Relaxed point defects in Ag2CdSiSe3S (Cm)

Each is one defect in a periodic cell, named by the atoms that it adds and removes. Nearby atoms may have rearranged, and its site needn't be the most stable one. Unless it was free, the lattice is the bulk crystal's, which may come from another functional.

As in place of one Se atom (Ag12AsCd6S6Se17Si6, charge +1), relaxed in HSE06:
48
Lattice="3.9692 8.1486 -5.9284 4.0808 8.1486 5.9443 8.05 -8.1486 0.016" pbc="T T T"
S 11.895 -0.174 -4.58
S 7.778 4.068 -4.342
Cd 10.082 4.312 -3.261
Si 10.315 0.013 -3.194
Cd 5.967 8.013 -3.153
Si 6.143 4.051 -2.993
Cd 9.994 -4.06 -2.905
Cd 6.082 -0.04 -2.934
As 10.714 2.041 -1.991
Se 5.153 10.341 -1.89
Se 10.165 -1.686 -1.682
Se 13.891 5.746 -1.672
Se 10.091 6.411 -1.66
Se 9.825 10.03 -1.66
Se 6.05 -2.291 -1.557
Se 2.014 1.77 -1.63
Se 6.352 2.258 -1.575
Se 6.028 5.855 -1.616
Ag 4.165 2.121 -0.169
Ag 8.682 2.051 -0.221
Ag 8.116 -1.331 -0.138
Ag 11.888 10.336 -0.111
Ag 7.913 14.053 -0.14
Ag 3.983 -2.106 0.048
Ag 8.065 6.123 -0.003
Ag 8.007 -6.164 0.079
Ag 4.003 5.71 0.068
Ag 11.986 6.117 0.19
Ag 8.375 9.916 0.425
Ag 11.475 1.963 0.504
Se 8.279 -3.779 1.124
Se 4.29 0.049 1.5
Se 8.361 4.026 1.554
Se 4.314 7.945 1.558
Se 12.448 8.306 1.569
S 7.824 0.267 1.693
S 3.66 3.85 1.707
S 11.863 4.116 1.719
Se 8.338 12.169 1.658
S 7.873 7.958 1.755
Si 9.845 -4.064 2.712
Si 6.084 0.067 2.905
Cd 6.025 4.119 2.865
Cd 10.061 -0.064 2.981
Si 10.145 4.077 2.98
Si 6.12 8.102 2.956
Se 10.09 2.245 4.324
Se 6.073 6.294 4.326

As in place of one Se atom (Ag12AsCd6S6Se17Si6, atomic moments summing to 0.6 μB), relaxed in HSE06:
48
Lattice="3.9692 8.1486 -5.9284 4.0808 8.1486 5.9443 8.05 -8.1486 0.016" pbc="T T T"
S 11.837 -0.025 -4.328
S 7.804 4.107 -4.337
Si 10.12 -0.013 -3.059
Cd 10.09 4.048 -3.058
Si 6.112 4.061 -3.066
Cd 6.027 8.103 -3.059
Se 10.075 -1.819 -1.667
Se 1.987 1.792 -1.651
As 10.066 1.85 -1.676
Se 6.149 2.244 -1.672
Se 6.016 5.849 -1.663
Se 10.003 6.338 -1.68
Se 5.874 10.398 -1.696
Se 6 -2.269 -1.648
Se 14.068 5.851 -1.638
Se 10.026 9.947 -1.615
Ag 4.045 2.194 -0.08
Ag 7.898 10.045 -0.063
Ag 3.963 -2.087 0.031
Ag 8.023 -1.791 -0.048
Ag 8.157 1.911 0.016
Ag 3.981 5.967 0.034
Ag 11.982 5.975 -0.009
Ag 7.995 6.239 0.037
Ag 12.04 10.301 0.04
Ag 8.006 14.328 0.025
Ag 7.998 -6.195 0.071
Ag 11.916 2.175 0.053
Se 8.375 -3.985 1.433
Se 4.329 0.064 1.495
Se 8.351 4.083 1.526
Se 4.332 8.143 1.498
Se 12.389 8.127 1.486
Se 8.368 12.165 1.507
S 3.834 4.039 1.649
S 7.851 8.172 1.635
S 7.855 0.018 1.678
S 11.883 4.097 1.675
Si 6.12 0.01 2.908
Cd 10.125 -0.018 2.935
Si 2.08 4.075 2.854
Cd 6.089 4.057 2.932
Si 10.158 4.074 2.919
Si 6.137 8.147 2.895
Cd 10.128 8.116 2.878
Cd 6.111 12.205 2.921
Se 10.108 2.266 4.291
Se 6.071 6.344 4.271

As in place of one Se atom (Ag12AsCd6S6Se17Si6, charge -1), relaxed in HSE06:
48
Lattice="3.9692 8.1486 -5.9284 4.0808 8.1486 5.9443 8.05 -8.1486 0.016" pbc="T T T"
S 11.825 -0.029 -4.315
S 7.787 4.096 -4.316
Si 6.069 4.086 -3.077
Cd 6.007 8.173 -3.059
Si 10.126 0.054 -2.989
Cd 10.08 3.911 -2.965
Se 5.989 -2.272 -1.667
Se 10.057 -1.843 -1.692
Se 1.95 1.771 -1.663
Se 5.948 2.293 -1.69
Se 6.027 5.889 -1.688
Se 14.054 5.901 -1.662
Se 9.995 6.308 -1.705
Se 6.064 10.451 -1.684
Se 10.073 9.932 -1.62
As 10.044 1.792 -1.545
Ag 7.993 1.795 -0.098
Ag 8.019 -1.822 -0.046
Ag 12.009 2.178 -0.032
Ag 3.921 2.256 -0.008
Ag 3.973 6.036 -0.018
Ag 11.97 5.972 -0.014
Ag 8.008 6.178 0.045
Ag 8.023 10.039 0.032
Ag 7.99 14.37 -0.013
Ag 7.977 -6.181 0.108
Ag 3.968 -2.093 0.062
Ag 12.078 10.278 0.082
Se 8.385 -3.992 1.478
Se 4.33 0.077 1.491
Se 8.359 4.005 1.489
Se 12.407 8.099 1.495
Se 4.364 8.178 1.478
Se 8.335 12.223 1.481
S 3.872 4.129 1.64
S 11.88 4.075 1.649
S 7.842 0.013 1.66
S 7.873 8.122 1.65
Si 6.124 -0.008 2.907
Cd 10.137 0.018 2.876
Cd 6.127 4.038 2.915
Si 2.128 4.1 2.861
Si 10.156 4.071 2.893
Si 6.145 8.122 2.893
Cd 10.17 8.155 2.9
Cd 6.086 12.187 2.905
Se 10.116 2.271 4.284
Se 6.089 6.321 4.273
